Relaxed structures from a DFT study of W on Se's site in free-standing monolayer WSe2 (2H) under 4% biaxial tension

They can include metastable forms and reference structures, such as a clean host or a free molecule. Learned potentials proposed many of the starting structures, and made any amorphous part.

A slab (Se71W37, charge -1, net moment 1 μB), relaxed in HSE06:
108
Lattice="20.5122 0 0 -10.2561 17.7641 0 0 0 19" pbc="T T F"
Se -1.744 5.168 7.767
Se -8.358 16.628 7.765
Se 17.03 1.964 7.928
Se 15.347 4.96 7.926
Se 13.649 7.902 7.932
Se -3.439 7.993 7.896
Se 0.014 7.955 7.934
Se 11.958 10.831 7.932
Se -5.107 10.867 7.917
Se -1.679 10.897 7.933
Se -6.762 13.749 7.896
Se -3.366 13.821 7.932
Se 10.26 13.773 7.927
Se 8.51 16.732 7.932
Se -5.067 16.757 7.933
Se -0.101 1.915 8.018
Se 3.339 1.95 7.983
Se 6.804 1.97 7.98
Se 10.24 1.977 7.984
Se 13.671 1.993 7.983
Se 1.651 4.877 7.982
Se 5.064 4.898 7.999
Se 8.5 4.917 7.984
Se 11.927 4.928 7.963
Se 3.399 7.868 7.98
Se 6.799 7.864 7.984
Se 10.218 7.874 7.961
Se 5.124 10.841 7.985
Se 8.522 10.827 7.963
Se 1.735 10.878 7.968
Se 0.042 13.84 7.966
Se 3.452 13.834 7.99
Se 6.854 13.806 7.984
Se -1.676 16.787 7.968
Se 1.74 16.796 7.989
Se 5.151 16.791 7.995
W -1.869 3.263 9.412
W -10.064 17.476 9.414
W -3.453 6.031 9.495
W -0.067 5.975 9.527
W -5.141 8.914 9.537
W -1.717 8.93 9.54
W -6.816 11.815 9.537
W -3.398 11.854 9.549
W -8.468 14.719 9.496
W -5.088 14.772 9.54
W -6.823 17.676 9.527
W 10.271 0.007 9.599
W 13.702 0.018 9.609
W 17.101 0.008 9.62
W 1.585 2.89 9.621
W 5.069 2.912 9.596
W 8.516 2.948 9.601
W 11.951 2.97 9.594
W 15.393 3.006 9.566
W 3.347 5.894 9.597
W 6.791 5.895 9.604
W 10.224 5.911 9.586
W 13.648 5.938 9.554
W 1.708 8.903 9.58
W 5.103 8.862 9.601
W 8.521 8.861 9.586
W 11.947 8.872 9.556
W 6.839 11.827 9.595
W 10.257 11.813 9.555
W 0.02 11.865 9.575
W 3.433 11.852 9.599
W -1.68 14.808 9.575
W 1.737 14.819 9.6
W 5.159 14.819 9.609
W 8.592 14.792 9.567
W -3.4 17.752 9.58
W -0.663 1.589 10.738
Se -1.776 5.066 11.145
Se -8.461 16.652 11.147
Se 3.307 1.882 11.192
Se 6.798 1.949 11.211
Se 10.245 1.979 11.214
Se 13.696 2.014 11.202
Se 17.156 2.034 11.214
Se 1.575 4.883 11.193
Se 5.058 4.893 11.209
Se 8.514 4.923 11.213
Se 11.954 4.95 11.194
Se 15.388 5.002 11.151
Se -0.026 7.925 11.165
Se 3.378 7.873 11.211
Se 6.811 7.873 11.213
Se 10.243 7.888 11.192
Se 13.668 7.91 11.164
Se -3.437 7.954 11.152
Se 5.128 10.844 11.215
Se 8.554 10.839 11.195
Se 11.975 10.843 11.164
Se -5.115 10.862 11.163
Se -1.702 10.876 11.176
Se 1.712 10.869 11.204
Se -6.793 13.77 11.152
Se -3.396 13.811 11.176
Se 0.019 13.827 11.202
Se 3.445 13.827 11.218
Se 6.885 13.817 11.203
Se 10.317 13.788 11.152
Se -5.113 16.739 11.165
Se -1.695 16.772 11.203
Se 1.731 16.794 11.218
Se 5.149 16.79 11.235
Se 8.631 16.807 11.214

A slab (Se71W37, charge -1, net moment 3 μB), relaxed in HSE06:
108
Lattice="20.5122 0 0 -10.2561 17.7641 0 0 0 19" pbc="T T F"
Se -1.725 5.144 7.787
Se -8.372 16.658 7.786
Se 17.024 1.954 7.888
Se 15.359 4.946 7.933
Se 0.016 7.949 7.944
Se 13.657 7.901 7.932
Se -3.433 7.981 7.903
Se 11.962 10.838 7.932
Se -5.11 10.866 7.926
Se -1.686 10.89 7.939
Se -6.77 13.761 7.903
Se -3.377 13.819 7.939
Se 10.254 13.789 7.933
Se 8.495 16.726 7.888
Se -5.073 16.764 7.944
Se -0.072 1.932 7.997
Se 3.372 1.961 7.974
Se 6.819 1.972 7.975
Se 10.243 1.974 7.982
Se 13.655 1.978 7.965
Se 1.675 4.9 7.974
Se 5.09 4.913 7.989
Se 8.517 4.923 7.977
Se 11.938 4.93 7.959
Se 3.409 7.88 7.975
Se 6.812 7.875 7.977
Se 10.231 7.88 7.959
Se 5.122 10.844 7.982
Se 8.529 10.834 7.959
Se 1.726 10.873 7.968
Se 0.027 13.832 7.969
Se 3.431 13.821 7.98
Se 6.831 13.797 7.965
Se -1.686 16.783 7.968
Se 1.719 16.785 7.98
Se 5.123 16.774 7.989
W 18.628 3.206 9.394
W 10.382 17.49 9.393
W -3.431 6.014 9.498
W -0.039 5.962 9.533
W -5.137 8.905 9.541
W -1.718 8.923 9.547
W -6.822 11.823 9.541
W -8.473 14.747 9.498
W -5.097 14.775 9.547
W -6.822 17.71 9.533
W 10.263 -0.001 9.595
W 13.673 0.016 9.596
W 17.106 0.007 9.576
W 1.632 2.916 9.623
W 5.097 2.932 9.592
W 8.526 2.954 9.596
W 11.959 2.966 9.587
W 15.381 2.962 9.553
W 3.378 5.909 9.592
W 6.809 5.905 9.596
W 10.236 5.914 9.581
W 13.656 5.935 9.551
W 1.715 8.901 9.582
W 5.113 8.867 9.596
W 8.531 8.868 9.581
W 11.956 8.877 9.556
W 3.421 11.849 9.595
W 6.839 11.834 9.587
W 10.259 11.82 9.551
W -3.402 11.852 9.555
W 0.012 11.856 9.578
W -1.692 14.807 9.578
W 1.726 14.813 9.596
W 5.141 14.794 9.596
W 8.546 14.8 9.553
W -3.399 17.759 9.582
W -0.484 1.694 10.81
Se -1.757 5.027 11.131
Se 15.395 4.971 11.135
Se 10.294 13.808 11.135
Se -8.49 16.69 11.131
Se 3.347 1.911 11.195
Se 6.814 1.959 11.209
Se 10.25 1.978 11.206
Se 13.687 1.998 11.199
Se 17.164 2.012 11.175
Se 1.619 4.903 11.195
Se 5.085 4.91 11.206
Se 8.529 4.929 11.207
Se 11.964 4.948 11.189
Se -3.433 7.938 11.156
Se -0.018 7.919 11.167
Se 3.394 7.882 11.209
Se 6.824 7.882 11.207
Se 10.252 7.893 11.187
Se 13.672 7.905 11.166
Se 5.129 10.849 11.206
Se 8.558 10.847 11.189
Se 11.973 10.849 11.166
Se -5.12 10.86 11.166
Se -1.707 10.871 11.182
Se 1.709 10.865 11.205
Se -6.807 13.783 11.156
Se -3.404 13.811 11.182
Se 0.01 13.822 11.201
Se 3.432 13.821 11.214
Se 6.865 13.815 11.199
Se -5.117 16.749 11.167
Se -1.701 16.772 11.205
Se 1.719 16.786 11.214
Se 5.145 16.787 11.197
Se 8.615 16.82 11.175

A slab (Se71W37, charge -2, net moment 2 μB), relaxed in r2SCAN+rVV10:
108
Lattice="20.5869 0 0 -10.2934 17.8287 0 0 0 19" pbc="T T F"
Se -1.749 5.196 7.762
Se -8.385 16.69 7.762
Se 17.105 1.971 7.933
Se 15.41 4.973 7.939
Se 13.702 7.931 7.941
Se -3.452 8.025 7.906
Se 0.013 7.991 7.944
Se -5.126 10.908 7.928
Se -1.687 10.938 7.942
Se 12.003 10.873 7.941
Se -6.786 13.8 7.904
Se 10.295 13.832 7.938
Se -3.38 13.871 7.942
Se -5.083 16.818 7.943
Se 8.544 16.801 7.933
Se -0.096 1.928 8.018
Se 3.354 1.956 7.999
Se 6.832 1.976 7.988
Se 10.28 1.984 7.995
Se 13.719 1.994 7.988
Se 1.654 4.898 8
Se 5.083 4.917 8.008
Se 8.534 4.936 7.994
Se 11.975 4.947 7.973
Se 3.411 7.901 7.988
Se 6.825 7.895 7.994
Se 10.259 7.905 7.971
Se 1.737 10.919 7.977
Se 5.141 10.883 7.995
Se 8.555 10.87 7.973
Se 0.037 13.889 7.976
Se 3.455 13.879 7.997
Se 6.87 13.857 7.988
Se -1.684 16.846 7.977
Se 5.15 16.841 7.998
Se 1.737 16.853 7.997
W -1.867 3.296 9.414
W -10.088 17.541 9.414
W -0.077 6.001 9.537
W -3.452 6.055 9.504
W -5.159 8.947 9.549
W -6.841 11.86 9.549
W -8.492 14.785 9.503
W -6.851 17.734 9.537
W 10.305 0.002 9.61
W 13.741 0.015 9.617
W 5.095 2.923 9.607
W 8.549 2.958 9.613
W 12.001 2.979 9.605
W 15.452 2.999 9.572
W 3.362 5.923 9.607
W 6.815 5.916 9.615
W 10.264 5.934 9.597
W 13.704 5.96 9.564
W 1.716 8.939 9.592
W 5.12 8.897 9.613
W 8.555 8.895 9.597
W 11.994 8.906 9.568
W -1.725 8.967 9.552
W -3.411 11.898 9.561
W 0.016 11.907 9.588
W 3.438 11.896 9.61
W 6.864 11.876 9.604
W 10.297 11.861 9.564
W -5.107 14.824 9.552
W -1.69 14.862 9.588
W 1.737 14.871 9.611
W 5.167 14.865 9.616
W 8.607 14.855 9.571
W -3.41 17.818 9.592
W 6.857 17.826 9.614
W 1.584 2.895 9.651
W -0.624 1.624 10.73
Se 3.325 1.888 11.206
Se 6.827 1.957 11.226
Se 10.286 1.985 11.226
Se 13.749 2.015 11.215
Se 17.241 2.03 11.209
Se 1.581 4.907 11.206
Se 5.075 4.912 11.222
Se 8.547 4.942 11.225
Se 12.003 4.968 11.206
Se 15.451 5.009 11.156
Se -1.779 5.085 11.163
Se 3.392 7.906 11.226
Se 6.837 7.904 11.225
Se 10.283 7.919 11.205
Se 13.72 7.938 11.178
Se -3.448 7.984 11.166
Se -0.026 7.958 11.178
Se -5.135 10.904 11.178
Se -1.711 10.918 11.192
Se 1.716 10.91 11.219
Se 5.146 10.888 11.226
Se 8.587 10.884 11.205
Se 12.018 10.886 11.178
Se -6.82 13.824 11.165
Se -3.41 13.862 11.191
Se 0.015 13.876 11.216
Se 3.451 13.875 11.232
Se 6.904 13.873 11.215
Se 10.347 13.85 11.155
Se -8.496 16.719 11.162
Se -5.131 16.8 11.177
Se -1.703 16.832 11.219
Se 5.159 16.846 11.238
Se 1.732 16.852 11.232
Se 8.663 16.89 11.208

A slab (Se71W37, charge -2), relaxed in r2SCAN+rVV10:
108
Lattice="20.5869 0 0 -10.2934 17.8287 0 0 0 19" pbc="T T F"
Se -1.755 5.229 7.754
Se -8.358 16.666 7.754
Se 17.09 1.975 7.921
Se -3.456 8.041 7.914
Se -5.125 10.908 7.941
Se -6.773 13.786 7.914
Se 8.539 16.784 7.921
Se 3.352 1.954 8.038
Se 6.835 1.974 8.006
Se 10.279 1.984 8.013
Se 13.713 1.995 8
Se 1.653 4.896 8.038
Se 5.084 4.916 8.03
Se 8.532 4.934 8.014
Se 11.971 4.946 7.99
Se 15.404 4.971 7.955
Se 3.412 7.903 8.006
Se 6.824 7.893 8.014
Se 10.257 7.902 7.988
Se 13.698 7.93 7.954
Se 0.015 8 7.96
Se -1.685 10.943 7.954
Se 1.739 10.92 7.993
Se 5.142 10.881 8.013
Se 8.554 10.865 7.99
Se 12.002 10.869 7.954
Se 6.869 13.85 8
Se 10.292 13.826 7.955
Se -3.374 13.869 7.954
Se 0.037 13.888 7.989
Se 3.451 13.873 8.007
Se -5.073 16.812 7.96
Se -1.682 16.845 7.993
Se 5.13 16.829 7.998
Se 1.731 16.851 8.007
Se -0.102 1.921 8.103
W -1.899 3.339 9.392
W -10.067 17.484 9.393
W -0.093 6.012 9.55
W -3.452 6.071 9.509
W -8.477 14.775 9.509
W -6.849 17.713 9.55
W 10.306 0 9.625
W 13.735 0.012 9.623
W 5.109 2.923 9.63
W 8.55 2.956 9.631
W 12.002 2.978 9.621
W 15.451 2.986 9.583
W 3.37 5.934 9.63
W 6.814 5.915 9.634
W 10.263 5.933 9.615
W 13.699 5.961 9.577
W -5.162 8.949 9.561
W 1.719 8.943 9.609
W 5.12 8.897 9.631
W 8.554 8.893 9.615
W 11.992 8.904 9.583
W -1.728 8.975 9.564
W -6.84 11.855 9.561
W -3.409 11.898 9.574
W 0.017 11.908 9.602
W 3.438 11.897 9.625
W 6.865 11.876 9.621
W 10.297 11.854 9.577
W -5.101 14.816 9.565
W -1.687 14.86 9.602
W 1.737 14.87 9.622
W 5.162 14.86 9.623
W 8.596 14.859 9.584
W -3.404 17.816 9.609
W 6.844 17.818 9.59
W 1.59 2.898 9.705
W -0.62 1.622 10.616
Se 3.341 1.875 11.226
Se 6.835 1.952 11.246
Se 10.288 1.983 11.241
Se 13.749 2.009 11.226
Se 17.268 2.017 11.184
Se 1.578 4.927 11.226
Se 5.077 4.912 11.243
Se 8.548 4.94 11.242
Se 12.003 4.967 11.221
Se 15.452 5.007 11.156
Se -1.792 5.097 11.168
Se 3.393 7.914 11.246
Se 6.837 7.903 11.242
Se 10.283 7.918 11.221
Se 13.719 7.938 11.191
Se -3.451 7.992 11.177
Se -0.03 7.966 11.19
Se -5.133 10.903 11.19
Se -1.71 10.921 11.205
Se 1.716 10.914 11.234
Se 5.146 10.889 11.241
Se 8.588 10.882 11.221
Se 12.019 10.883 11.191
Se -6.813 13.815 11.177
Se 10.347 13.849 11.156
Se -3.406 13.859 11.205
Se 0.018 13.877 11.229
Se 3.451 13.875 11.244
Se 6.899 13.874 11.226
Se -8.491 16.699 11.169
Se -5.125 16.79 11.19
Se -1.7 16.829 11.234
Se 5.16 16.846 11.232
Se 1.733 16.85 11.244
Se 8.664 16.917 11.185

A slab (Se71W37, charge -2), relaxed in HSE06:
108
Lattice="20.5122 0 0 -10.2561 17.7641 0 0 0 19" pbc="T T F"
Se -1.751 5.22 7.757
Se -8.319 16.597 7.756
Se 17.028 1.967 7.929
Se -3.443 8.017 7.917
Se -5.105 10.868 7.944
Se -6.744 13.733 7.917
Se 8.509 16.723 7.929
Se 3.339 1.946 8.041
Se 6.809 1.967 8.011
Se 10.241 1.976 8.018
Se 13.661 1.985 8.003
Se 1.646 4.879 8.041
Se 5.066 4.898 8.035
Se 8.501 4.916 8.018
Se 11.927 4.928 7.993
Se 15.348 4.951 7.962
Se 3.4 7.873 8.011
Se 6.799 7.864 8.018
Se 10.219 7.873 7.992
Se 13.648 7.902 7.957
Se 0.013 7.974 7.963
Se 5.123 10.841 8.018
Se 8.522 10.825 7.993
Se 11.958 10.828 7.957
Se -1.679 10.905 7.956
Se 1.731 10.88 7.997
Se -3.36 13.817 7.956
Se 0.036 13.837 7.994
Se 3.435 13.821 8.01
Se 6.841 13.798 8.003
Se 10.253 13.776 7.962
Se -5.052 16.748 7.963
Se -1.677 16.783 7.997
Se 1.722 16.788 8.01
Se 5.107 16.765 8.004
Se -0.103 1.914 8.113
W -1.887 3.333 9.395
W -10.021 17.423 9.394
W -0.095 5.995 9.549
W -3.44 6.055 9.509
W -8.441 14.717 9.509
W -6.821 17.644 9.549
W 13.679 0.011 9.624
W 5.089 2.913 9.632
W 8.518 2.946 9.632
W 11.958 2.967 9.621
W 15.39 2.971 9.584
W 3.359 5.911 9.632
W 6.79 5.894 9.635
W 10.225 5.91 9.615
W 13.647 5.941 9.577
W -5.145 8.918 9.561
W -1.722 8.947 9.565
W 1.712 8.911 9.609
W 5.102 8.864 9.632
W 8.522 8.86 9.615
W 11.949 8.872 9.583
W -6.814 11.809 9.561
W 6.84 11.832 9.621
W 10.26 11.808 9.577
W -3.395 11.856 9.574
W 0.016 11.864 9.602
W 3.423 11.853 9.626
W -5.078 14.759 9.564
W -1.682 14.805 9.602
W 1.729 14.814 9.623
W 5.14 14.801 9.624
W 8.559 14.802 9.584
W -3.392 17.751 9.609
W 0.011 17.762 9.626
W 6.817 17.752 9.59
W 1.591 2.892 9.7
W -0.619 1.615 10.617
Se 15.397 4.989 11.15
Se 10.31 13.8 11.15
Se 3.329 1.863 11.22
Se 6.809 1.945 11.243
Se 10.25 1.975 11.237
Se 13.696 1.999 11.225
Se 17.206 2.012 11.176
Se 1.569 4.912 11.221
Se 5.06 4.895 11.241
Se 8.517 4.922 11.24
Se 11.959 4.95 11.218
Se -1.789 5.087 11.167
Se -0.032 7.94 11.187
Se 3.38 7.885 11.244
Se 6.813 7.875 11.24
Se 10.246 7.889 11.217
Se 13.669 7.909 11.188
Se -3.439 7.967 11.173
Se 5.126 10.849 11.237
Se 8.558 10.842 11.218
Se 11.975 10.843 11.188
Se -5.114 10.863 11.186
Se -1.704 10.882 11.203
Se 1.708 10.873 11.231
Se -6.785 13.762 11.173
Se -3.393 13.807 11.203
Se 0.016 13.825 11.226
Se 3.435 13.823 11.241
Se 6.87 13.821 11.225
Se -8.454 16.63 11.166
Se -5.105 16.726 11.187
Se -1.695 16.767 11.231
Se 1.724 16.787 11.241
Se 5.137 16.781 11.227
Se 8.637 16.855 11.176

A slab (Se71W37, charge +2), relaxed in HSE06:
108
Lattice="20.5122 0 0 -10.2561 17.7641 0 0 0 19" pbc="T T F"
Se 0.001 1.974 7.788
Se 3.461 1.932 7.923
Se 17.052 1.931 7.924
Se -1.693 4.992 7.924
Se 1.694 4.992 7.923
Se 0 7.953 7.949
Se -5.078 16.749 7.949
Se 5.078 16.748 7.949
Se -8.489 16.762 7.924
Se 8.489 16.762 7.923
Se 6.855 1.972 7.96
Se 10.257 1.974 7.964
Se 13.659 1.972 7.961
Se 5.129 4.934 7.952
Se 8.55 4.936 7.961
Se 11.964 4.936 7.962
Se 15.385 4.934 7.953
Se -3.424 7.91 7.961
Se 3.426 7.911 7.96
Se 6.84 7.897 7.961
Se 10.257 7.895 7.96
Se 13.673 7.896 7.962
Se -5.128 10.855 7.965
Se -1.711 10.868 7.967
Se 1.712 10.868 7.966
Se 5.129 10.856 7.964
Se 8.547 10.853 7.961
Se 11.966 10.853 7.962
Se -6.827 13.804 7.961
Se -3.409 13.809 7.967
Se 0 13.817 7.968
Se 3.409 13.809 7.966
Se 6.828 13.803 7.96
Se 10.257 13.817 7.952
Se -1.697 16.773 7.967
Se 1.698 16.773 7.967
W 0 0.037 9.506
W -1.676 2.942 9.506
W 1.678 2.943 9.506
W 0.001 5.971 9.547
W -6.795 17.74 9.547
W 6.795 17.739 9.547
W 10.257 0.003 9.588
W 5.128 2.955 9.563
W 8.551 2.963 9.583
W 11.962 2.963 9.584
W 15.386 2.955 9.564
W -3.413 5.923 9.564
W 3.414 5.924 9.562
W 6.835 5.919 9.576
W 10.257 5.924 9.581
W 13.679 5.919 9.578
W -1.712 8.894 9.583
W 1.713 8.894 9.582
W 5.133 8.884 9.582
W 8.55 8.881 9.581
W 11.964 8.881 9.581
W 15.381 8.884 9.584
W -3.421 11.841 9.589
W 0.001 11.847 9.589
W 3.422 11.841 9.588
W 6.838 11.838 9.583
W 10.257 11.847 9.577
W 13.675 11.838 9.583
W -8.542 14.807 9.563
W -5.119 14.795 9.583
W -1.705 14.801 9.59
W 1.706 14.801 9.589
W 5.119 14.795 9.582
W 8.543 14.807 9.563
W -3.406 17.761 9.582
W 3.407 17.76 9.582
W 0.002 1.974 11.068
Se 17.115 1.949 11.159
Se 3.399 1.951 11.158
Se 6.835 1.977 11.195
Se 10.256 1.979 11.207
Se 13.678 1.976 11.195
Se -1.677 4.928 11.159
Se 1.68 4.929 11.158
Se 5.121 4.931 11.187
Se 8.545 4.938 11.199
Se 11.968 4.938 11.2
Se 15.392 4.93 11.188
Se -3.419 7.892 11.196
Se 0.001 7.918 11.197
Se 3.421 7.892 11.194
Se 6.84 7.892 11.199
Se 10.257 7.895 11.203
Se 13.673 7.892 11.2
Se -5.132 10.853 11.207
Se -1.711 10.861 11.208
Se 1.713 10.86 11.208
Se 5.133 10.853 11.206
Se 8.551 10.855 11.199
Se 11.962 10.856 11.2
Se -6.841 13.818 11.195
Se -3.416 13.812 11.208
Se 0.001 13.817 11.211
Se 3.417 13.812 11.208
Se 6.841 13.817 11.195
Se 10.256 13.825 11.187
Se -8.536 16.808 11.158
Se -5.108 16.766 11.197
Se -1.704 16.777 11.208
Se 1.704 16.777 11.208
Se 5.108 16.765 11.197
Se 8.537 16.807 11.158

A slab (Se71W37, charge +1, net moment 1 μB), relaxed in HSE06:
108
Lattice="20.5122 0 0 -10.2561 17.7641 0 0 0 19" pbc="T T F"
Se 3.482 1.94 7.848
Se 17.033 1.941 7.849
Se -1.711 5.004 7.849
Se 1.712 5.006 7.847
Se -8.487 16.74 7.848
Se 8.488 16.74 7.848
Se 0.001 1.974 7.925
Se 6.861 1.971 7.899
Se 10.257 1.971 7.908
Se 13.652 1.971 7.899
Se 5.138 4.94 7.897
Se 8.553 4.935 7.9
Se 11.961 4.935 7.9
Se 15.375 4.94 7.898
Se -3.427 7.916 7.899
Se 0 7.924 7.912
Se 3.428 7.917 7.899
Se 6.841 7.9 7.9
Se 10.257 7.895 7.901
Se 13.672 7.9 7.9
Se -5.125 10.857 7.908
Se -1.709 10.864 7.912
Se 1.71 10.864 7.912
Se 5.126 10.858 7.908
Se 8.545 10.851 7.9
Se 11.968 10.851 7.9
Se -6.823 13.798 7.899
Se -3.411 13.813 7.912
Se 0 13.817 7.917
Se 3.412 13.813 7.912
Se 6.824 13.798 7.899
Se 10.257 13.806 7.898
Se -5.103 16.763 7.912
Se -1.702 16.773 7.912
Se 1.703 16.773 7.912
Se 5.104 16.764 7.912
W 6.85 0.003 9.528
W 10.257 -0.001 9.532
W 13.663 0.003 9.528
W 1.823 3.027 9.451
W 5.146 2.955 9.507
W 8.552 2.964 9.524
W 11.961 2.964 9.524
W 15.366 2.955 9.506
W 18.693 3.024 9.455
W -3.422 5.94 9.507
W 0 5.93 9.505
W 3.423 5.941 9.506
W 6.845 5.926 9.516
W 10.257 5.922 9.52
W 13.668 5.926 9.516
W -1.718 8.891 9.528
W 1.719 8.891 9.528
W 5.134 8.885 9.524
W 8.548 8.882 9.52
W 11.965 8.882 9.52
W 15.38 8.885 9.524
W -3.418 11.843 9.532
W 0 11.843 9.534
W 3.419 11.843 9.532
W 6.838 11.837 9.524
W 10.257 11.834 9.516
W 13.675 11.837 9.524
W -8.532 14.791 9.507
W -5.124 14.791 9.528
W -1.709 14.803 9.534
W 1.71 14.803 9.534
W 5.125 14.792 9.528
W 8.533 14.791 9.506
W 10.257 17.635 9.453
W -6.829 17.759 9.505
W 6.831 17.761 9.505
W 0.004 1.974 10.864
Se 3.43 1.97 11.128
Se 6.845 1.98 11.142
Se 10.257 1.978 11.146
Se 13.669 1.98 11.142
Se 17.083 1.971 11.129
Se -1.711 4.946 11.129
Se 1.712 4.947 11.128
Se 5.135 4.938 11.123
Se 8.549 4.939 11.139
Se 11.964 4.939 11.14
Se 15.379 4.938 11.124
Se -3.426 7.898 11.143
Se 0 7.899 11.135
Se 3.428 7.898 11.142
Se 6.843 7.895 11.139
Se 10.257 7.895 11.138
Se 13.67 7.895 11.14
Se -5.131 10.854 11.146
Se 5.132 10.854 11.146
Se 8.55 10.852 11.139
Se 11.963 10.852 11.14
Se -6.839 13.808 11.143
Se 6.84 13.808 11.142
Se 10.257 13.81 11.124
Se -8.537 16.77 11.129
Se -5.124 16.775 11.135
Se 5.126 16.776 11.135
Se 8.538 16.769 11.128
Se -1.711 10.857 11.152
Se 1.712 10.857 11.152
Se -3.418 13.814 11.152
Se 0.001 13.817 11.153
Se 3.419 13.814 11.152
Se -1.707 16.778 11.152
Se 1.708 16.778 11.152

A slab (Se71W37, net moment 2 μB), relaxed in HSE06:
108
Lattice="20.5122 0 0 -10.2561 17.7641 0 0 0 19" pbc="T T F"
Se -1.713 5.009 7.839
Se -8.487 16.738 7.842
Se 3.464 1.948 7.874
Se 17.042 1.944 7.865
Se 0.002 1.974 7.916
Se 6.854 1.969 7.912
Se 10.256 1.971 7.921
Se 13.657 1.971 7.91
Se 5.124 4.932 7.918
Se 8.544 4.931 7.916
Se 11.958 4.932 7.911
Se 15.376 4.939 7.903
Se 1.711 4.982 7.873
Se -3.425 7.92 7.898
Se 0.002 7.935 7.904
Se 3.423 7.91 7.911
Se 6.834 7.892 7.916
Se 10.251 7.891 7.913
Se 13.67 7.897 7.906
Se 8.542 10.848 7.911
Se 11.966 10.849 7.906
Se -5.123 10.859 7.91
Se -1.705 10.872 7.911
Se 1.715 10.87 7.917
Se 5.126 10.855 7.921
Se -6.821 13.799 7.899
Se -3.405 13.815 7.912
Se 0.008 13.822 7.922
Se 3.42 13.818 7.922
Se 6.827 13.801 7.91
Se 10.256 13.805 7.902
Se 8.499 16.745 7.863
Se -5.098 16.761 7.908
Se -1.696 16.776 7.918
Se 1.711 16.777 7.923
Se 5.117 16.769 7.927
W 18.717 3.037 9.448
W 10.261 -0.001 9.541
W 13.67 0.006 9.54
W 17.101 0 9.52
W 5.137 2.942 9.52
W 1.763 2.989 9.486
W 8.548 2.959 9.537
W 11.963 2.962 9.535
W 15.372 2.956 9.514
W -3.419 5.945 9.504
W 3.407 5.937 9.52
W 6.837 5.92 9.532
W 10.253 5.919 9.532
W 13.668 5.925 9.522
W -0.008 5.955 9.505
W -5.131 8.886 9.524
W -1.716 8.901 9.524
W 1.715 8.898 9.531
W 5.127 8.882 9.536
W 8.544 8.879 9.531
W 11.964 8.88 9.526
W -6.836 11.838 9.524
W -3.414 11.847 9.53
W 0.004 11.849 9.536
W 3.421 11.848 9.54
W 6.838 11.838 9.534
W 10.256 11.833 9.522
W -8.529 14.79 9.505
W -5.118 14.79 9.526
W -1.704 14.805 9.537
W 1.715 14.807 9.542
W 5.131 14.795 9.539
W 8.538 14.791 9.514
W 10.276 17.649 9.452
W -6.82 17.744 9.508
W -3.404 17.762 9.533
W -0.049 1.953 10.982
Se 3.405 1.95 11.132
Se 17.106 1.984 11.131
Se -1.705 4.946 11.123
Se 1.679 4.933 11.13
Se 5.117 4.928 11.135
Se 11.966 4.939 11.147
Se 15.387 4.942 11.125
Se -3.421 7.901 11.138
Se -0.005 7.913 11.137
Se 10.256 7.894 11.146
Se 13.674 7.895 11.141
Se -5.128 10.856 11.143
Se 8.551 10.852 11.147
Se 11.965 10.853 11.141
Se -6.835 13.81 11.139
Se 10.263 13.811 11.126
Se -8.539 16.771 11.127
Se -5.12 16.766 11.138
Se 5.137 16.78 11.145
Se 8.564 16.776 11.135
Se 6.838 1.97 11.152
Se 10.257 1.976 11.155
Se 13.676 1.982 11.152
Se 8.544 4.935 11.151
Se 3.415 7.897 11.15
Se 6.836 7.891 11.151
Se -1.71 10.862 11.15
Se 1.711 10.862 11.155
Se 5.13 10.854 11.154
Se -3.415 13.814 11.151
Se 0.003 13.819 11.156
Se 3.423 13.818 11.16
Se 6.846 13.811 11.151
Se -1.704 16.776 11.157
Se 1.713 16.78 11.161
